Relaxed structures: Pnma PbBr2(100) on Fd-3m Si(111)

3 cells of PbBr2(100) on 10 of Si(111), with [011] along [2-31]; the film is strained by −1.1% and −5.0% in the plane and +4.0% along its normal. The learned potential PET-MAD placed the film on the substrate, for up to three pairs of terminations. DFT then relaxed up to 6 Å on each side of the interface, with the rest of the substrate held and the rest of the film rigid, and the same atoms of each slab alone.

The interface (60 Br, 10 H, 30 Pb and 160 Si atoms), relaxed in r2SCAN+rVV10:
260
Lattice="-1.9202 9.9774 0 -11.5209 -6.6516 0 0 0 60.48" pbc="T T F"
H -11.509 -6.646 6.618
H -9.589 -3.32 6.618
H -5.749 -3.32 6.618
H -11.509 0.006 6.618
H -7.669 0.006 6.618
H -3.829 0.006 6.618
H -9.589 3.332 6.618
H -5.749 3.332 6.618
H -1.909 3.332 6.618
H -3.829 6.657 6.618
Si -11.512 -6.648 8.112
Si -9.592 -3.322 8.112
Si -5.752 -3.322 8.112
Si -11.512 0.004 8.112
Si -7.672 0.004 8.112
Si -3.832 0.004 8.112
Si -9.592 3.33 8.112
Si -5.752 3.33 8.112
Si -1.911 3.33 8.112
Si -3.832 6.656 8.112
Si -11.513 -2.215 8.868
Si -7.673 -2.215 8.868
Si -9.593 1.111 8.868
Si -5.753 1.111 8.868
Si -1.913 1.111 8.868
Si -11.513 4.437 8.868
Si -7.673 4.437 8.868
Si -3.833 4.437 8.868
Si -5.753 7.763 8.868
Si -1.913 7.763 8.868
Si -11.512 -2.214 11.217
Si -7.671 -2.214 11.217
Si -9.591 1.112 11.217
Si -5.751 1.112 11.217
Si -1.911 1.112 11.217
Si -11.512 4.438 11.217
Si -7.671 4.438 11.217
Si -3.831 4.438 11.217
Si -5.751 7.764 11.217
Si -1.911 7.764 11.217
Si -11.511 -4.431 11.997
Si -9.591 -1.106 11.997
Si -5.751 -1.106 11.997
Si -11.511 2.22 11.997
Si -7.671 2.22 11.997
Si -3.831 2.22 11.997
Si -9.591 5.546 11.997
Si -5.751 5.546 11.997
Si -1.911 5.546 11.997
Si -3.831 8.872 11.997
Si -11.521 -4.434 14.344
Si -7.681 -4.434 14.344
Si -9.601 -1.109 14.344
Si -5.76 -1.109 14.344
Si -1.92 -1.109 14.344
Si -11.521 2.217 14.344
Si -7.681 2.217 14.344
Si -3.84 2.217 14.344
Si -5.76 5.543 14.344
Si -1.92 5.543 14.344
Si -9.601 -3.326 15.128
Si -5.76 -3.326 15.128
Si -11.521 0 15.128
Si -7.681 0 15.128
Si -3.84 0 15.128
Si 0 0 15.128
Si -9.601 3.326 15.128
Si -5.76 3.326 15.128
Si -1.92 3.326 15.128
Si -3.84 6.652 15.128
Si -9.601 -3.326 17.479
Si -5.76 -3.326 17.479
Si -11.521 0 17.479
Si -7.681 0 17.479
Si -3.84 0 17.479
Si 0 0 17.479
Si -9.601 3.326 17.479
Si -5.76 3.326 17.479
Si -1.92 3.326 17.479
Si -3.84 6.652 17.479
Si -9.601 -5.543 18.263
Si -11.521 -2.217 18.263
Si -7.681 -2.217 18.263
Si -3.84 -2.217 18.263
Si -9.601 1.109 18.263
Si -5.76 1.109 18.263
Si -1.92 1.109 18.263
Si -7.681 4.434 18.263
Si -3.84 4.434 18.263
Si -1.92 7.76 18.263
Si -9.601 -5.543 20.615
Si -11.521 -2.217 20.615
Si -7.681 -2.217 20.615
Si -3.84 -2.217 20.615
Si -9.601 1.109 20.615
Si -5.76 1.109 20.615
Si -1.92 1.109 20.615
Si -7.681 4.434 20.615
Si -3.84 4.434 20.615
Si -1.92 7.76 20.615
Si -11.521 -4.434 21.399
Si -7.681 -4.434 21.399
Si -9.601 -1.109 21.399
Si -5.76 -1.109 21.399
Si -1.92 -1.109 21.399
Si -11.521 2.217 21.399
Si -7.681 2.217 21.399
Si -3.84 2.217 21.399
Si -5.76 5.543 21.399
Si -1.92 5.543 21.399
Si -11.521 -4.434 23.75
Si -7.681 -4.434 23.75
Si -9.601 -1.109 23.75
Si -5.76 -1.109 23.75
Si -1.92 -1.109 23.75
Si -11.521 2.217 23.75
Si -7.681 2.217 23.75
Si -3.84 2.217 23.75
Si -5.76 5.543 23.75
Si -1.92 5.543 23.75
Si -9.601 -3.326 24.534
Si -5.76 -3.326 24.534
Si -11.521 0 24.534
Si -7.681 0 24.534
Si -3.84 0 24.534
Si 0 0 24.534
Si -9.601 3.326 24.534
Si -5.76 3.326 24.534
Si -1.92 3.326 24.534
Si -3.84 6.652 24.534
Si -9.622 -3.322 26.887
Si -5.758 -3.322 26.891
Si -11.532 -0.013 26.887
Si -7.686 0.003 26.873
Si -3.833 -0.014 26.9
Si -9.599 3.33 26.9
Si -5.747 3.342 26.882
Si -1.924 3.339 26.893
Si -3.857 6.646 26.894
Si -1.921 9.965 26.882
Si -7.693 -2.211 27.645
Si -5.762 1.115 27.636
Si -9.615 -5.546 27.673
Si -11.53 -2.216 27.703
Si -9.609 1.1 27.657
Si -1.907 1.111 27.659
Si -7.668 4.435 27.672
Si -3.839 4.441 27.716
Si -1.932 7.748 27.676
Si -5.768 7.755 27.727
Si -9.671 -5.511 30.041
Si -7.763 -2.188 29.993
Si -9.595 1.004 30.017
Si -5.763 1.096 29.996
Si -1.834 1.139 30.015
Si -7.536 4.511 30.024
Si -1.952 7.664 30.047
Si -11.543 -2.226 30.058
Si -3.928 4.543 30.082
Si -5.766 7.601 30.109
Si -11.524 2.188 30.625
Si -3.813 2.255 30.59
Si -9.572 5.521 30.586
Si -5.771 -1.146 30.69
Si -1.951 -1.113 30.723
Si -7.706 2.254 30.657
Si -11.515 -4.386 31.009
Si -9.649 -1.166 30.984
Si -1.94 5.473 30.956
Si -5.759 5.512 31.249
Br -7.677 -4.233 32.855
Br -3.628 2.121 32.901
Br -6.04 -0.944 33.001
Br -11.513 2.017 32.987
Br -7.805 2.247 32.984
Br -3.778 8.888 33.05
Pb -1.66 6.039 33.736
Pb -12.039 -3.892 33.816
Pb -9.897 -0.967 33.844
Pb -4.244 -2.008 35.349
Pb -5.546 2.829 35.264
Pb -10.095 3.843 35.339
Br -9.587 -3.516 35.498
Br -7.202 5.188 35.495
Br -3.048 4.241 35.584
Br -3.748 0.622 36.638
Br -8.227 1.605 36.645
Br -12.473 2.696 36.621
Br -6.561 -1.8 37.126
Br -4.222 7.094 37.302
Br -11.253 -0.787 37.48
Br -0.786 2.413 38.079
Br -9.7 4.666 38.127
Br -5.307 3.496 38.175
Pb -1.675 -0.48 38.893
Pb -6.155 0.629 38.893
Pb -10.635 1.737 38.893
Pb -9.674 -3.251 39.206
Pb -2.633 4.509 39.206
Pb -7.113 5.617 39.206
Br -4.305 -1.447 39.961
Br -8.785 -0.339 39.961
Br -1.745 7.421 39.961
Br -10.264 -5.577 40.952
Br -3.224 2.183 40.952
Br -7.704 3.292 40.952
Br -7.249 -3.212 41.315
Br -11.73 -2.103 41.315
Br -4.689 5.657 41.315
Br -1.689 -0.691 42.307
Br -6.169 0.417 42.307
Br -10.649 1.526 42.307
Pb -0.801 2.222 43.057
Pb -5.281 3.331 43.057
Pb -9.762 4.439 43.057
Pb -4.319 -1.662 43.369
Pb -8.8 -0.553 43.369
Pb -1.759 7.207 43.369
Br -9.69 -3.462 44.126
Br -2.649 4.298 44.126
Br -7.129 5.407 44.126
Br -3.732 0.664 45.113
Br -8.212 1.772 45.113
Br -12.692 2.881 45.113
Br -6.745 -1.696 45.477
Br -11.225 -0.588 45.477
Br -4.185 7.173 45.477
Br -0.783 2.431 46.47
Br -5.263 3.54 46.47
Br -9.744 4.649 46.47
Pb -1.675 -0.48 47.221
Pb -6.155 0.629 47.221
Pb -10.635 1.737 47.221
Pb -9.674 -3.251 47.534
Pb -2.633 4.509 47.534
Pb -7.113 5.617 47.534
Br -4.309 -1.442 48.341
Br -8.79 -0.334 48.341
Br -1.749 7.427 48.341
Br -10.277 -5.725 49.1
Br -3.236 2.035 49.1
Br -7.716 3.144 49.1
Br -7.25 -3.29 49.72
Br -11.73 -2.182 49.72
Br -4.69 5.578 49.72
Br -1.774 -0.869 51.067
Br -6.255 0.24 51.067
Br -10.735 1.348 51.067
Pb -0.882 1.915 51.171
Pb -5.362 3.023 51.171
Pb -9.842 4.132 51.171
Pb -4.675 -2.386 51.953
Pb -9.155 -1.277 51.953
Pb -2.115 6.483 51.953
Br -9.879 -4.22 52.745
Br -2.838 3.541 52.745
Br -7.319 4.649 52.745
Br -6.923 -2.018 53.773
Br -11.403 -0.91 53.773
Br -4.362 6.85 53.773

The strained slab of Pnma PbBr2(100) alone (60 Br and 30 Pb atoms), relaxed in r2SCAN+rVV10:
90
Lattice="-1.9202 9.9774 0 -11.5209 -6.6516 0 0 0 34.56" pbc="T T F"
Br -10.531 -5.934 6.719
Br -3.495 1.827 6.721
Br -7.976 2.936 6.717
Br -6.403 -0.382 7.733
Br -10.883 0.728 7.733
Br -3.843 8.486 7.737
Pb -1.311 1.498 8.54
Pb -5.793 2.607 8.541
Pb -10.275 3.717 8.54
Pb -4.424 -1.977 9.321
Pb -8.905 -0.867 9.322
Pb -1.863 6.892 9.321
Br -9.807 -3.642 9.392
Br -2.766 4.115 9.39
Br -7.248 5.224 9.391
Br -3.733 0.584 10.777
Br -8.212 1.695 10.776
Br -12.693 2.8 10.778
Br -6.78 -1.86 11.406
Br -11.261 -0.753 11.408
Br -4.219 7.009 11.405
Br -0.807 2.431 12.154
Br -5.287 3.539 12.154
Br -9.768 4.647 12.154
Pb -1.696 -0.48 12.964
Pb -6.176 0.629 12.964
Pb -10.656 1.737 12.964
Pb -9.695 -3.251 13.277
Pb -2.654 4.509 13.277
Pb -7.135 5.618 13.277
Br -4.326 -1.447 14.032
Br -8.806 -0.339 14.032
Br -1.766 7.421 14.032
Br -10.286 -5.577 15.023
Br -3.245 2.183 15.023
Br -7.725 3.292 15.023
Br -7.271 -3.211 15.386
Br -11.751 -2.103 15.386
Br -4.71 5.657 15.386
Br -1.71 -0.691 16.378
Br -6.19 0.417 16.378
Br -10.671 1.526 16.378
Pb -0.822 2.222 17.128
Pb -5.303 3.331 17.128
Pb -9.783 4.44 17.128
Pb -4.341 -1.662 17.44
Pb -8.821 -0.553 17.44
Pb -1.78 7.207 17.44
Br -9.711 -3.462 18.196
Br -2.67 4.298 18.196
Br -7.151 5.407 18.196
Br -3.753 0.664 19.184
Br -8.233 1.772 19.184
Br -12.714 2.881 19.184
Br -6.766 -1.696 19.548
Br -11.246 -0.587 19.548
Br -4.206 7.173 19.548
Br -0.804 2.432 20.541
Br -5.285 3.54 20.541
Br -9.765 4.649 20.541
Pb -1.696 -0.48 21.291
Pb -6.176 0.629 21.291
Pb -10.656 1.737 21.291
Pb -9.695 -3.251 21.604
Pb -2.654 4.509 21.604
Pb -7.135 5.618 21.604
Br -4.331 -1.442 22.412
Br -8.811 -0.333 22.412
Br -1.77 7.427 22.412
Br -10.298 -5.725 23.171
Br -3.257 2.035 23.171
Br -7.738 3.144 23.171
Br -7.271 -3.29 23.79
Br -11.751 -2.182 23.79
Br -4.711 5.579 23.79
Br -1.795 -0.869 25.138
Br -6.276 0.24 25.138
Br -10.756 1.349 25.138
Pb -0.903 1.915 25.241
Pb -5.383 3.023 25.241
Pb -9.864 4.132 25.241
Pb -4.696 -2.386 26.024
Pb -9.176 -1.277 26.024
Pb -2.136 6.483 26.024
Br -9.9 -4.219 26.815
Br -2.86 3.541 26.815
Br -7.34 4.649 26.815
Br -6.944 -2.018 27.843
Br -11.424 -0.909 27.843
Br -4.384 6.851 27.843

The interface (60 Br, 10 H, 30 Pb and 160 Si atoms), relaxed in r2SCAN+rVV10:
260
Lattice="-1.9202 9.9774 0 -11.5209 -6.6516 0 0 0 64" pbc="T T F"
H -11.509 -6.646 7.346
H -9.589 -3.32 7.346
H -5.749 -3.32 7.346
H -11.509 0.006 7.346
H -7.669 0.006 7.346
H -3.829 0.006 7.346
H -9.589 3.332 7.346
H -5.749 3.332 7.346
H -1.909 3.332 7.346
H -3.829 6.657 7.346
Si -11.512 -6.648 8.84
Si -9.592 -3.322 8.84
Si -5.752 -3.322 8.84
Si -11.512 0.004 8.84
Si -7.672 0.004 8.84
Si -3.832 0.004 8.84
Si -9.592 3.33 8.84
Si -5.752 3.33 8.84
Si -1.911 3.33 8.84
Si -3.832 6.656 8.84
Si -11.513 -2.215 9.596
Si -7.673 -2.215 9.596
Si -9.593 1.111 9.596
Si -5.753 1.111 9.596
Si -1.913 1.111 9.596
Si -11.513 4.437 9.596
Si -7.673 4.437 9.596
Si -3.833 4.437 9.596
Si -5.753 7.763 9.596
Si -1.913 7.763 9.596
Si -11.512 -2.214 11.945
Si -7.671 -2.214 11.945
Si -9.591 1.112 11.945
Si -5.751 1.112 11.945
Si -1.911 1.112 11.945
Si -11.512 4.438 11.945
Si -7.671 4.438 11.945
Si -3.831 4.438 11.945
Si -5.751 7.764 11.945
Si -1.911 7.764 11.945
Si -11.511 -4.431 12.724
Si -9.591 -1.106 12.724
Si -5.751 -1.106 12.724
Si -11.511 2.22 12.724
Si -7.671 2.22 12.724
Si -3.831 2.22 12.724
Si -9.591 5.546 12.724
Si -5.751 5.546 12.724
Si -1.911 5.546 12.724
Si -3.831 8.872 12.724
Si -11.521 -4.434 15.071
Si -7.681 -4.434 15.071
Si -9.601 -1.109 15.071
Si -5.76 -1.109 15.071
Si -1.92 -1.109 15.071
Si -11.521 2.217 15.071
Si -7.681 2.217 15.071
Si -3.84 2.217 15.071
Si -5.76 5.543 15.071
Si -1.92 5.543 15.071
Si -9.601 -3.326 15.855
Si -5.76 -3.326 15.855
Si -11.521 0 15.855
Si -7.681 0 15.855
Si -3.84 0 15.855
Si 0 0 15.855
Si -9.601 3.326 15.855
Si -5.76 3.326 15.855
Si -1.92 3.326 15.855
Si -3.84 6.652 15.855
Si -9.601 -3.326 18.207
Si -5.76 -3.326 18.207
Si -11.521 0 18.207
Si -7.681 0 18.207
Si -3.84 0 18.207
Si 0 0 18.207
Si -9.601 3.326 18.207
Si -5.76 3.326 18.207
Si -1.92 3.326 18.207
Si -3.84 6.652 18.207
Si -9.601 -5.543 18.991
Si -11.521 -2.217 18.991
Si -7.681 -2.217 18.991
Si -3.84 -2.217 18.991
Si -9.601 1.109 18.991
Si -5.76 1.109 18.991
Si -1.92 1.109 18.991
Si -7.681 4.434 18.991
Si -3.84 4.434 18.991
Si -1.92 7.76 18.991
Si -9.601 -5.543 21.342
Si -11.521 -2.217 21.342
Si -7.681 -2.217 21.342
Si -3.84 -2.217 21.342
Si -9.601 1.109 21.342
Si -5.76 1.109 21.342
Si -1.92 1.109 21.342
Si -7.681 4.434 21.342
Si -3.84 4.434 21.342
Si -1.92 7.76 21.342
Si -11.521 -4.434 22.126
Si -7.681 -4.434 22.126
Si -9.601 -1.109 22.126
Si -5.76 -1.109 22.126
Si -1.92 -1.109 22.126
Si -11.521 2.217 22.126
Si -7.681 2.217 22.126
Si -3.84 2.217 22.126
Si -5.76 5.543 22.126
Si -1.92 5.543 22.126
Si -11.521 -4.434 24.478
Si -7.681 -4.434 24.478
Si -9.601 -1.109 24.478
Si -5.76 -1.109 24.478
Si -1.92 -1.109 24.478
Si -11.521 2.217 24.478
Si -7.681 2.217 24.478
Si -3.84 2.217 24.478
Si -5.76 5.543 24.478
Si -1.92 5.543 24.478
Si -9.601 -3.326 25.262
Si -5.76 -3.326 25.262
Si -11.521 0 25.262
Si -7.681 0 25.262
Si -3.84 0 25.262
Si 0 0 25.262
Si -9.601 3.326 25.262
Si -5.76 3.326 25.262
Si -1.92 3.326 25.262
Si -3.84 6.652 25.262
Si -11.514 -6.627 27.601
Si -9.602 -3.319 27.627
Si -5.761 -3.297 27.604
Si -11.488 -0.01 27.612
Si -7.687 0.008 27.64
Si -3.845 -0.007 27.63
Si -9.613 3.325 27.629
Si -5.756 3.323 27.632
Si -1.907 3.317 27.616
Si -3.86 6.655 27.595
Si -1.914 7.761 28.233
Si -9.604 -5.536 28.435
Si -11.527 -2.216 28.417
Si -7.68 -2.212 28.408
Si -5.759 1.111 28.445
Si -1.927 1.097 28.41
Si -3.819 4.435 28.371
Si -7.686 4.455 28.354
Si -5.76 7.757 28.425
Si -9.591 1.125 28.469
Si -1.938 7.758 30.541
Si -7.708 4.441 30.716
Si -3.763 4.487 30.741
Si -3.853 -2.174 30.784
Si -11.519 -2.137 30.773
Si -7.667 -2.148 30.752
Si -1.907 1.003 30.802
Si -11.581 4.365 30.813
Si -9.736 1.05 30.886
Si -5.786 0.974 30.878
Si -7.746 2.172 31.184
Si -3.849 2.206 31.182
Si -7.733 -4.4 31.413
Si -5.746 5.534 31.396
Si -11.564 -4.38 31.465
Si -1.895 5.653 31.582
Si -3.779 8.761 31.596
Si -9.59 -1.144 31.664
Si -11.672 2.155 31.651
Si -5.756 -1.207 31.793
Br -11.681 -4.348 33.742
Br -7.649 -4.335 33.712
Br -5.595 5.339 33.668
Pb -1.984 7.638 33.694
Pb -9.642 -1.752 34.571
Pb -5.228 -2.067 34.74
Br -7.366 -0.393 35.777
Br -11.354 0.009 36.09
Br -2.947 4.67 36.17
Br -4.629 8.181 36.397
Br -7.681 5.617 36.6
Br -9.912 -3.693 36.823
Br -10.347 3.336 37.436
Br -1.484 1.504 37.483
Br -5.818 2.588 37.478
Pb -12.221 -2.147 38.065
Pb -4.961 5.736 38.079
Pb -7.671 -3.616 38.832
Pb -8.377 1.713 38.83
Pb -12.946 2.952 38.848
Pb -3.973 0.717 38.856
Br -9.334 -1.141 39.332
Br -2.343 6.709 39.328
Br -5.015 -2.201 39.4
Br -10.421 -4.711 40.538
Br -3.38 3.049 40.538
Br -7.861 4.157 40.538
Br -1.915 -0.425 40.901
Br -6.395 0.683 40.901
Br -10.876 1.792 40.901
Br -7.476 -2.945 41.893
Br -11.956 -1.837 41.893
Br -4.915 5.924 41.893
Pb -1.323 1.901 42.643
Pb -5.803 3.01 42.643
Pb -10.283 4.119 42.643
Pb -4.845 -1.975 42.955
Pb -9.325 -0.866 42.955
Pb -2.285 6.894 42.955
Br -3.955 0.934 43.712
Br -8.435 2.043 43.712
Br -12.916 3.151 43.712
Br -9.913 -3.192 44.699
Br -2.872 4.569 44.699
Br -7.353 5.677 44.699
Br -6.9 -0.832 45.063
Br -11.38 0.277 45.063
Br -4.34 8.037 45.063
Br -1.341 1.692 46.056
Br -5.821 2.801 46.056
Br -10.301 3.909 46.056
Pb -7.49 -3.156 46.807
Pb -11.97 -2.048 46.807
Pb -4.929 5.712 46.807
Pb -3.971 0.723 47.12
Pb -8.451 1.832 47.12
Pb -12.932 2.941 47.12
Br -4.859 -2.189 47.874
Br -9.34 -1.08 47.874
Br -2.299 6.68 47.874
Br -10.421 -4.711 48.865
Br -3.38 3.049 48.865
Br -7.861 4.157 48.865
Br -1.915 -0.425 49.229
Br -6.395 0.683 49.229
Br -10.876 1.792 49.229
Br -7.448 -2.921 50.234
Br -11.928 -1.813 50.234
Br -4.887 5.947 50.234
Pb -1.381 1.878 50.928
Pb -5.861 2.987 50.928
Pb -10.342 4.095 50.928
Pb -4.83 -2 51.403
Pb -9.311 -0.891 51.403
Pb -2.27 6.869 51.403
Br -3.967 1.005 52.212
Br -8.447 2.114 52.212
Br -12.928 3.222 52.212
Br -9.9 -3.392 52.957
Br -2.86 4.368 52.957
Br -7.34 5.477 52.957
Br -6.915 -0.931 53.514
Br -11.396 0.177 53.514
Br -4.355 7.938 53.514
Pb -7.475 -3.202 55.047
Pb -11.955 -2.093 55.047
Pb -4.915 5.667 55.047
Br -5.007 -2.862 56.592
Br -9.487 -1.754 56.592
Br -2.447 6.006 56.592

The strained slab of Pnma PbBr2(100) alone (60 Br and 30 Pb atoms), relaxed in r2SCAN+rVV10:
90
Lattice="-1.9202 9.9774 0 -11.5209 -6.6516 0 0 0 38.4" pbc="T T F"
Br -7.335 -2.297 7.492
Br -11.813 -1.19 7.495
Br -4.774 6.571 7.496
Pb -4.874 -1.946 9.032
Pb -9.354 -0.838 9.031
Pb -2.314 6.919 9.034
Br -9.907 -3.107 10.569
Br -2.866 4.651 10.571
Br -7.346 5.76 10.57
Br -6.922 -0.655 11.122
Br -11.4 0.454 11.122
Br -4.363 8.211 11.126
Br -1.344 1.604 11.875
Br -5.825 2.711 11.874
Br -10.305 3.822 11.871
Pb -7.521 -3.152 12.678
Pb -12.002 -2.044 12.678
Pb -4.961 5.713 12.679
Pb -3.938 0.738 13.157
Pb -8.418 1.848 13.158
Pb -12.899 2.954 13.158
Br -4.899 -2.232 13.846
Br -9.381 -1.122 13.846
Br -2.341 6.635 13.846
Br -10.427 -4.721 14.854
Br -3.387 3.039 14.854
Br -7.867 4.148 14.854
Br -1.921 -0.435 15.217
Br -6.401 0.674 15.217
Br -10.882 1.782 15.217
Br -7.482 -2.955 16.209
Br -11.962 -1.846 16.209
Br -4.922 5.914 16.209
Pb -1.329 1.892 16.959
Pb -5.809 3 16.959
Pb -10.29 4.109 16.959
Pb -4.851 -1.984 17.271
Pb -9.332 -0.876 17.271
Pb -2.291 6.884 17.271
Br -3.961 0.924 18.028
Br -8.442 2.033 18.028
Br -12.922 3.142 18.028
Br -9.919 -3.201 19.015
Br -2.879 4.559 19.015
Br -7.359 5.668 19.015
Br -6.906 -0.841 19.379
Br -11.386 0.267 19.379
Br -4.346 8.027 19.379
Br -1.347 1.683 20.372
Br -5.827 2.791 20.372
Br -10.308 3.9 20.372
Pb -7.496 -3.166 21.122
Pb -11.976 -2.058 21.122
Pb -4.936 5.703 21.122
Pb -3.977 0.714 21.436
Pb -8.458 1.822 21.436
Pb -12.938 2.931 21.436
Br -4.866 -2.199 22.19
Br -9.346 -1.09 22.19
Br -2.306 6.67 22.19
Br -10.427 -4.721 23.181
Br -3.387 3.039 23.181
Br -7.867 4.148 23.181
Br -1.921 -0.435 23.544
Br -6.401 0.674 23.544
Br -10.882 1.782 23.544
Br -7.454 -2.931 24.55
Br -11.934 -1.823 24.55
Br -4.894 5.938 24.55
Pb -1.387 1.868 25.244
Pb -5.868 2.977 25.244
Pb -10.348 4.085 25.244
Pb -4.837 -2.009 25.719
Pb -9.317 -0.901 25.719
Pb -2.276 6.859 25.719
Br -3.973 0.995 26.528
Br -8.454 2.104 26.528
Br -12.934 3.213 26.528
Br -9.907 -3.401 27.273
Br -2.866 4.359 27.273
Br -7.347 5.467 27.273
Br -6.922 -0.941 27.829
Br -11.402 0.168 27.829
Br -4.362 7.928 27.829
Pb -7.481 -3.211 29.363
Pb -11.962 -2.103 29.363
Pb -4.921 5.657 29.363
Br -5.013 -2.872 30.908
Br -9.494 -1.763 30.908
Br -2.453 5.997 30.908
